Relaxed structures from a DFT study of an As dangling bond (backed by three Ga) near the interface of HfO2 on GaAs(110)

They can include metastable forms and reference structures, such as a clean host or a free molecule. Learned potentials proposed many of the starting structures, and made any amorphous part.

A periodic cell (As48Ga48H3Hf39O78, net moment 1 μB), relaxed in HSE06:
216
Lattice="11.3358 0 0 0 12.0234 0 -0.0142 0.5917 27.5038" pbc="T T T"
As 7.048 0.114 0.009
Ga 8.2 2.277 0.095
As 1.246 0.114 0.303
As 6.896 4.379 0.288
Ga 2.832 2.051 0.437
As 1.332 4.042 0.443
Ga 8.696 10.375 0.475
Ga 8.511 6.161 0.633
Ga 2.655 10.159 0.566
As 1.288 8.084 0.724
As 7.338 8.315 0.652
Ga 2.629 6.034 0.793
Ga 5.854 0.191 2.208
As 9.81 2.183 2.208
Ga 0.018 0.239 2.403
As 4.305 2.122 2.42
Ga 5.667 4.177 2.416
As 4.312 10.249 2.37
Ga 11.315 4.085 2.462
As 4.325 6.212 2.503
Ga 5.704 8.245 2.503
As 9.961 6.142 2.569
As 9.963 10.256 2.556
Ga 11.258 8.206 2.706
Ga 8.531 2.163 4.332
As 1.438 0.22 4.428
As 7.091 0.178 4.363
Ga 2.93 2.165 4.446
As 1.473 4.157 4.414
As 7.088 4.155 4.429
Ga 2.881 10.248 4.404
Ga 2.868 6.189 4.489
Ga 8.485 6.161 4.511
As 7.112 8.203 4.499
Ga 8.509 10.226 4.511
As 1.482 8.216 4.559
Ga 5.709 0.18 6.388
As 9.937 2.19 6.384
Ga 0.046 4.177 6.407
As 4.268 10.219 6.436
Ga 0.038 0.196 6.459
As 4.287 2.175 6.478
Ga 5.702 4.171 6.457
As 4.29 6.189 6.493
As 9.955 6.187 6.472
Ga 0.04 8.197 6.538
Ga 5.687 8.208 6.482
As 9.963 10.207 6.491
Ga 8.554 2.184 8.438
As 1.47 4.192 8.395
As 7.145 12.194 8.378
As 1.422 0.191 8.496
Ga 2.867 2.167 8.48
As 7.116 4.185 8.461
Ga 2.891 6.186 8.515
Ga 8.538 6.188 8.474
As 1.466 8.194 8.527
As 7.121 8.209 8.471
Ga 2.864 10.218 8.463
Ga 8.572 10.189 8.512
Ga 0.09 4.187 10.395
Ga 5.732 12.197 10.372
As 4.275 2.155 10.48
As 9.978 2.215 10.46
Ga 5.673 4.164 10.46
As 4.295 6.209 10.532
As 9.947 6.171 10.47
Ga 0.068 8.136 10.547
Ga 5.686 8.225 10.459
As 4.246 10.225 10.476
As 10.009 10.174 10.52
Ga 0.048 12.214 10.56
As 7.337 12.219 12.237
As 1.57 4.166 12.328
Ga 8.418 6.207 12.401
Ga 8.6 2.293 12.516
As 7.065 4.189 12.458
As 7.055 8.234 12.459
Ga 8.594 10.121 12.534
Ga 2.766 10.178 12.486
Ga 2.937 2.119 12.578
As 1.469 8.102 12.572
As 1.413 12.214 12.614
Ga 3 6.129 12.665
Ga 5.696 12.052 13.931
Ga 0.035 4.378 14.177
As 9.723 6.187 14.42
Ga 11.18 8.166 14.423
As 4.17 10.207 14.404
As 4.385 2.046 14.538
Ga 5.72 4.147 14.537
Ga 5.679 8.238 14.515
As 9.983 2.369 14.553
As 9.85 10.203 14.645
Ga 11.145 12.275 14.56
As 4.339 6.18 14.738
O 1.212 5.13 15.365
O 6.457 11.652 15.605
H 6.628 8.472 15.734
O 7.016 4.129 15.968
O 0.404 8.052 16.309
O 0.136 0.604 16.468
Hf 4.364 11.933 16.628
Hf 8.333 5.599 16.753
Hf 1.551 6.28 16.818
O 8.659 7.881 17.208
Hf 10.23 9.059 17.345
O 3.071 1.208 17.446
Hf 10.333 2.26 17.406
O 9.008 3.798 17.388
O 6.528 6.294 17.433
Hf 7.222 11.598 17.386
O 5.841 1.18 17.471
O 2.735 10.764 17.482
O 8.497 1.285 17.633
Hf 6.915 2.859 17.622
O 3.23 7.495 17.611
O 2.875 4.935 17.688
O 5.069 3.78 17.846
O 5.359 10.509 17.787
O 8.971 10.65 17.803
O 0.185 5.576 17.994
Hf 4.628 5.939 18.001
Hf 1.29 12.208 18.049
O 1.033 2.488 18.134
Hf 3.164 3.038 18.362
Hf 3.688 9.298 18.477
O 0.033 10.45 18.702
O 8.703 5.96 18.758
Hf 7.406 7.567 18.924
O 10.779 0.991 19.046
O 10.626 7.949 19.06
O 5.253 7.747 19.222
O 7.268 11.801 19.485
Hf 10.539 5.896 19.643
Hf 9.346 11.727 19.574
O 7.132 3.218 19.661
O 10.437 3.601 19.768
O 2.134 9.084 19.861
O 7.642 9.279 19.857
O 1.911 0.72 19.973
O 4.302 2.165 20.039
O 2.208 3.777 20.02
O 4.892 5.236 19.978
O 4.189 10.367 20.213
Hf 0.667 2.45 20.382
Hf 0.139 9.171 20.378
Hf 6.264 10.499 20.632
O 7.218 6.842 20.83
O 8.952 1.288 20.95
Hf 8.761 3.434 20.922
Hf 5.504 3.461 20.957
O 0.643 6.381 21.048
O 10.102 10.629 21.084
Hf 3.463 0.61 21.234
O 9.355 5.343 21.246
Hf 5.234 6.809 21.249
O 3.268 7.078 21.448
Hf 2.248 5.165 21.56
O 5.401 12.129 21.594
O 10.043 8.083 21.69
Hf 3.106 9.174 21.735
O 5.267 8.835 21.875
O 0.153 1.306 22.058
O 0.911 3.695 22.117
O 7.187 4.347 22.116
O 4.086 4.281 22.242
O 1.128 8.927 22.233
O 7.503 10.86 22.33
O 2.893 1.867 22.61
Hf 8.14 6.281 22.588
O 3.042 11.074 22.557
O 5.911 2.328 22.713
Hf 9.178 9.602 22.74
Hf 9.663 0.926 22.846
O 9.295 3.01 22.846
Hf 0.177 7.259 23.055
O 5.851 6.524 23.181
O 7.725 8.289 23.337
O 1.76 5.912 23.378
Hf 6.243 12.285 23.385
O 9.96 6.084 23.629
Hf 0.962 2.406 23.721
O 10.013 11.168 23.792
Hf 5.788 8.662 23.904
O 3.516 8.857 23.947
O 7.896 1.149 24.025
Hf 4.21 3.047 23.965
Hf 7.572 3.192 23.996
O 10.234 8.622 24.186
O 5.525 10.617 24.293
O 4.586 0.959 24.491
O 7.787 5.327 24.481
Hf 3.414 11.383 24.547
O 10.717 1.461 24.592
O 1.708 12.432 24.665
O 2.409 3.227 24.84
O 3.988 5.051 24.782
O 0.168 4.252 24.904
O 5.903 3.549 25.017
Hf 5.796 5.696 25.186
O 0.866 7.295 25.167
Hf 2.011 5.26 25.277
O 0.939 9.881 25.345
Hf 9.796 5.099 25.371
Hf 11.288 11.682 25.384
O 5.68 7.636 25.557
Hf 2.532 8.549 25.665
O 8.797 3.381 25.786
Hf 10.719 8.584 26.079
O 3.401 10.324 26.31
O 3.093 6.78 26.419
O 9.731 6.787 26.575
O 9.997 10.444 26.599
H 3.889 2.62 26.797
H 6.427 8.839 26.958

A periodic cell (As96Ga96H8Hf78O156), relaxed in HSE06:
434
Lattice="11.3358 12.0234 0 -11.3358 12.0234 0 -0.0142 0.5917 27.5038" pbc="T T T"
As -4.286 12.136 -0.001
As 7.05 12.136 -0.001
Ga -3.124 14.293 0.109
Ga 8.211 14.293 0.109
As -10.086 12.128 0.304
As 1.249 12.128 0.304
As -4.436 16.395 0.285
As 6.9 16.395 0.285
As 1.326 4.037 0.436
Ga -8.503 14.068 0.436
Ga 2.832 14.068 0.436
As 1.326 16.061 0.436
Ga -2.64 10.371 0.477
Ga 8.696 10.371 0.477
Ga -2.83 6.161 0.631
Ga -8.675 10.152 0.574
Ga 2.66 10.152 0.574
Ga -2.83 18.184 0.631
As 1.291 8.077 0.72
As -4 8.315 0.651
As 7.336 8.315 0.651
As 1.291 20.101 0.72
Ga 2.629 6.025 0.797
Ga 2.629 18.049 0.797
As -1.522 2.175 2.193
Ga -5.487 12.211 2.2
Ga 5.849 12.211 2.2
As -1.522 14.199 2.193
Ga 0.018 0.228 2.403
As -7.024 10.244 2.373
As 4.311 10.244 2.373
Ga 0.018 12.251 2.403
As -7.036 14.142 2.417
As 4.299 14.142 2.417
Ga -5.675 16.197 2.412
Ga 5.66 16.197 2.412
Ga -0.027 4.084 2.461
As 4.321 6.209 2.502
Ga -5.635 8.241 2.505
Ga 5.701 8.241 2.505
Ga -0.027 16.107 2.461
As 4.321 18.232 2.502
As -1.382 6.137 2.564
As -1.376 10.249 2.554
As -1.382 18.161 2.564
As -1.376 22.272 2.554
Ga -0.083 8.199 2.704
Ga -0.083 20.223 2.704
Ga -2.819 14.182 4.304
Ga 8.517 14.182 4.304
As 1.466 4.156 4.409
Ga -8.465 10.243 4.403
Ga 2.871 10.243 4.403
As -9.903 12.239 4.428
As -4.255 12.196 4.351
As 1.432 12.239 4.428
As 7.081 12.196 4.351
Ga -8.416 14.186 4.446
Ga 2.92 14.186 4.446
As -4.257 16.174 4.42
As 1.466 16.179 4.409
As 7.079 16.174 4.42
Ga -2.862 6.155 4.507
Ga 2.859 6.188 4.487
As -4.229 8.199 4.498
As 7.107 8.199 4.498
Ga -2.837 10.223 4.507
Ga 8.499 10.223 4.507
Ga -2.862 18.179 4.507
Ga 2.859 18.211 4.487
As 1.472 8.212 4.555
As 1.472 20.235 4.555
As -1.407 2.185 6.338
As -1.407 14.208 6.338
Ga 0.031 4.176 6.399
As -7.08 10.211 6.431
As 4.256 10.211 6.431
Ga -5.644 12.199 6.374
Ga 5.692 12.199 6.374
Ga -5.651 16.194 6.448
Ga 0.031 16.2 6.399
Ga 5.685 16.194 6.448
Ga 0.022 0.191 6.454
As -1.397 6.182 6.467
As 4.281 6.185 6.487
Ga -5.661 8.207 6.479
Ga 0.019 8.195 6.531
Ga 5.675 8.206 6.479
As -1.388 10.203 6.489
Ga 0.022 12.215 6.454
As -7.061 14.193 6.476
As 4.275 14.193 6.476
As -1.397 18.206 6.467
As 4.281 18.209 6.487
Ga 0.019 20.218 6.531
As -1.388 22.226 6.489
As 1.462 4.191 8.385
Ga -8.498 10.216 8.448
Ga 2.838 10.216 8.448
As -4.218 12.189 8.367
As 7.118 12.189 8.367
Ga -2.818 14.209 8.356
Ga 8.518 14.209 8.356
As 1.462 16.215 8.385
Ga -2.824 6.19 8.463
Ga 2.871 6.193 8.5
As -4.237 8.208 8.475
As 1.45 8.187 8.514
As 7.099 8.208 8.475
Ga -2.789 10.192 8.504
Ga 8.547 10.192 8.504
As -9.926 12.207 8.492
As 1.41 12.207 8.492
Ga -8.488 14.19 8.475
Ga 2.847 14.19 8.475
As -4.243 16.207 8.454
As 7.092 16.207 8.454
Ga -2.824 18.213 8.463
Ga 2.871 18.217 8.5
As 1.45 20.211 8.514
As -1.357 2.21 10.334
Ga -5.658 12.194 10.344
Ga 5.678 12.194 10.344
As -1.357 14.233 10.334
Ga 0.067 4.205 10.37
Ga -5.705 16.204 10.445
Ga 0.067 16.228 10.37
Ga 5.631 16.204 10.445
As -1.402 6.179 10.455
As 4.265 6.214 10.526
Ga 0.057 8.147 10.534
Ga -5.684 8.24 10.458
Ga 5.652 8.24 10.458
As -7.134 10.224 10.473
As -1.337 10.165 10.512
As 4.202 10.224 10.473
Ga 0.024 12.213 10.547
As -7.094 14.182 10.487
As 4.242 14.182 10.487
As -1.402 18.202 10.455
As 4.265 18.237 10.526
Ga 0.057 20.171 10.534
As -1.337 22.189 10.512
Ga 0.024 24.236 10.547
As -4.049 12.19 12.205
As 7.287 12.19 12.205
As 1.529 4.175 12.333
Ga -2.838 14.308 12.251
Ga 8.498 14.308 12.251
As 1.529 16.199 12.333
Ga -2.949 6.218 12.361
As -4.307 16.222 12.443
As 7.029 16.222 12.443
Ga -2.949 18.242 12.361
As -4.308 8.236 12.46
As 7.028 8.236 12.46
Ga -2.761 10.125 12.501
Ga 8.575 10.125 12.501
Ga -8.596 10.214 12.498
Ga 2.74 10.214 12.498
As 1.457 8.119 12.573
As -9.971 12.236 12.645
As 1.365 12.236 12.645
Ga -8.425 14.157 12.587
Ga 2.91 14.157 12.587
As 1.457 20.142 12.573
Ga 2.975 6.149 12.655
Ga 2.975 18.172 12.655
Ga -5.652 12.105 13.933
Ga 5.684 12.105 13.933
As -1.316 2.347 14.201
Ga -0.004 4.504 14.154
As -1.316 14.37 14.201
Ga -0.004 16.528 14.154
As -1.662 6.247 14.408
Ga -0.154 8.202 14.423
As -7.173 10.239 14.41
As 4.163 10.239 14.41
As -1.662 18.271 14.408
Ga -0.154 20.225 14.423
Ga -5.687 8.252 14.513
Ga 5.649 8.252 14.513
Ga -5.641 16.187 14.533
Ga 5.695 16.187 14.533
Ga -0.21 12.238 14.631
Ga 11.126 12.238 14.631
As -6.985 14.087 14.564
As 4.35 14.087 14.564
As -1.538 10.201 14.682
As -1.538 22.224 14.682
As 4.298 6.189 14.756
As 4.298 18.212 14.756
H -2.362 14.43 15.295
H 8.974 14.43 15.295
O 1.154 5.059 15.441
O 1.154 17.082 15.441
O -4.859 11.693 15.604
O 6.477 11.693 15.604
H -4.731 8.473 15.733
H 6.605 8.473 15.733
O -4.319 16.157 15.967
O 7.016 16.157 15.967
O 0.402 8.029 16.318
O 0.402 20.052 16.318
O 0.081 0.743 16.515
O 0.081 12.766 16.515
Hf -6.968 11.95 16.617
Hf 4.368 11.95 16.617
Hf -3.011 5.623 16.736
Hf -3.011 17.646 16.736
Hf 1.568 6.268 16.828
Hf 1.568 18.291 16.828
O -2.677 7.901 17.215
O -2.677 19.924 17.215
O -2.279 3.826 17.311
Hf -1.102 9.075 17.332
O -2.279 15.849 17.311
Hf -1.102 21.098 17.332
O -4.805 6.309 17.439
Hf -4.109 11.621 17.389
Hf 7.227 11.621 17.389
O -4.805 18.332 17.439
O -8.602 10.777 17.483
O 2.734 10.777 17.483
O -8.257 13.237 17.468
O -5.479 13.229 17.473
O 3.078 13.237 17.468
O 5.857 13.229 17.473
Hf -0.949 2.343 17.648
O 3.238 7.504 17.635
Hf -0.949 14.366 17.648
Hf -4.414 14.9 17.629
Hf 6.922 14.9 17.629
O 3.238 19.528 17.635
O 2.893 4.933 17.711
O -2.805 13.344 17.7
O 8.531 13.344 17.7
O 2.893 16.957 17.711
O -5.969 10.529 17.773
O 5.367 10.529 17.773
O -2.363 10.665 17.816
O 8.972 10.665 17.816
O -6.244 15.819 17.866
O 5.092 15.819 17.866
Hf 4.637 5.955 18.014
Hf 4.637 17.978 18.014
O 0.244 5.563 18.061
Hf -10.038 12.217 18.061
Hf 1.298 12.217 18.061
O 0.244 17.586 18.061
O 1.079 2.479 18.21
O 1.079 14.503 18.21
Hf -8.13 15.062 18.389
Hf 3.206 15.062 18.389
Hf -7.635 9.316 18.476
Hf 3.7 9.316 18.476
O -2.616 5.963 18.739
O 0.056 10.44 18.676
O -2.616 17.986 18.739
O 0.056 22.463 18.676
Hf -3.914 7.577 18.927
Hf -3.914 19.6 18.927
O -0.52 0.954 19.132
O -0.708 7.958 19.061
O -0.52 12.978 19.132
O -0.708 19.982 19.061
O -6.06 7.763 19.232
O 5.276 7.763 19.232
O -4.08 11.798 19.493
O 7.256 11.798 19.493
Hf -0.789 5.949 19.647
Hf -2.008 11.716 19.597
Hf 9.328 11.716 19.597
Hf -0.789 17.973 19.647
O -0.919 3.476 19.678
O -4.182 15.254 19.666
O 7.154 15.254 19.666
O -0.919 15.5 19.678
O 2.15 9.094 19.866
O -3.663 9.282 19.879
O 7.673 9.282 19.879
O 2.151 21.117 19.866
O -9.401 12.718 19.988
O 1.935 12.718 19.988
O -6.999 14.181 20.049
O 4.337 14.181 20.049
O -6.427 17.266 19.99
O 4.909 17.266 19.99
O 2.248 3.765 20.054
O 2.248 15.788 20.054
O -7.128 10.369 20.217
O 4.208 10.369 20.217
Hf 0.718 2.425 20.437
Hf 0.159 9.176 20.375
Hf 0.718 14.449 20.437
Hf 0.159 21.199 20.375
Hf -5.058 10.489 20.652
Hf 6.277 10.489 20.652
O -4.09 6.826 20.827
O -4.09 18.85 20.827
Hf -2.56 3.404 20.932
Hf -2.56 15.428 20.932
O -2.397 13.287 20.977
O 8.938 13.287 20.977
Hf -5.811 15.49 20.974
Hf 5.525 15.49 20.974
O 0.666 6.385 21.052
O -1.216 10.614 21.084
O 0.666 18.408 21.052
O -1.216 22.637 21.084
O -1.936 5.296 21.229
Hf -7.845 12.626 21.247
Hf 3.491 12.626 21.247
O -1.936 17.32 21.229
Hf 5.258 6.816 21.255
Hf 5.258 18.839 21.255
O 3.288 7.076 21.453
O 3.288 19.1 21.453
Hf 2.266 5.17 21.568
O -5.915 12.114 21.616
O 5.421 12.114 21.616
Hf 2.266 17.193 21.568
O -1.282 8.058 21.684
Hf -8.217 9.172 21.743
Hf 3.119 9.172 21.743
O -1.282 20.081 21.684
O -6.052 8.836 21.883
O 5.283 8.836 21.883
O 0.162 1.295 22.087
O 0.9 3.698 22.119
O 0.162 13.318 22.087
O 0.9 15.721 22.119
O -4.12 16.36 22.12
O 7.215 16.36 22.12
O 1.138 8.925 22.23
O 1.138 20.948 22.23
O -3.811 10.854 22.345
O 7.524 10.854 22.345
O -7.232 16.301 22.252
O 4.104 16.301 22.252
Hf -3.167 6.264 22.583
O -8.281 11.069 22.563
O 3.054 11.069 22.563
O -8.445 13.894 22.596
O 2.891 13.894 22.596
Hf -3.167 18.288 22.583
Hf -2.142 9.584 22.742
O -5.41 14.345 22.717
O 5.926 14.345 22.717
Hf -2.142 21.607 22.742
O -2.023 2.996 22.857
Hf -1.668 12.93 22.87
Hf 9.668 12.93 22.87
O -2.023 15.019 22.857
Hf 0.195 7.253 23.062
Hf 0.195 19.277 23.062
O -5.464 6.515 23.178
O -5.464 18.538 23.178
O -3.594 8.272 23.336
O -3.594 20.296 23.336
O 1.776 5.902 23.384
Hf -5.08 12.277 23.407
Hf 6.256 12.277 23.407
O 1.776 17.925 23.384
O -1.354 6.065 23.621
O -1.354 18.089 23.621
Hf 0.954 2.413 23.746
Hf 0.953 14.437 23.746
O -1.31 11.15 23.799
O -1.31 23.174 23.799
Hf -5.533 8.654 23.913
Hf 5.803 8.654 23.913
O -7.808 8.848 23.95
O 3.528 8.848 23.95
O -3.427 13.166 24.045
O 7.909 13.166 24.045
Hf -7.114 15.064 23.969
Hf 4.222 15.064 23.969
Hf -3.742 15.209 24.012
Hf 7.593 15.209 24.012
O -1.084 8.606 24.182
O -1.084 20.63 24.182
O -5.798 10.608 24.305
O 5.538 10.608 24.305
O -3.529 5.324 24.48
O -6.747 12.977 24.488
O 4.589 12.977 24.488
O -3.529 17.347 24.48
O -0.617 1.449 24.612
Hf -7.919 11.377 24.556
Hf 3.417 11.377 24.556
O -0.617 13.472 24.612
O -9.618 12.433 24.67
O 1.718 12.433 24.67
O 2.421 3.222 24.84
O 4.003 5.043 24.791
O 2.421 15.246 24.84
O 4.003 17.066 24.791
O 0.18 4.236 24.899
O 0.18 16.259 24.899
O -5.418 15.564 25.017
O 5.918 15.564 25.017
O 0.878 7.284 25.168
Hf -5.523 17.709 25.194
Hf 5.813 17.709 25.194
O 0.878 19.307 25.168
Hf 2.027 5.255 25.289
O 0.953 9.874 25.34
Hf 2.027 17.278 25.289
O 0.953 21.897 25.34
Hf -1.524 5.094 25.377
Hf -0.033 11.671 25.399
Hf -1.524 17.118 25.377
Hf -0.033 23.695 25.399
O -5.646 7.624 25.559
O 5.69 7.624 25.559
Hf 2.543 8.542 25.673
Hf 2.543 20.565 25.673
O -2.524 3.38 25.788
O -2.524 15.404 25.788
Hf -0.606 8.576 26.085
Hf -0.606 20.599 26.085
O -7.924 10.316 26.313
O 3.411 10.316 26.313
O 3.105 6.772 26.421
O 3.105 18.796 26.421
O -1.6 6.786 26.569
O -1.329 10.432 26.599
O -1.6 18.809 26.569
O -1.329 22.455 26.599
H -7.451 14.636 26.79
H 3.884 14.636 26.79
H -4.913 8.852 26.96
H 6.423 8.852 26.96
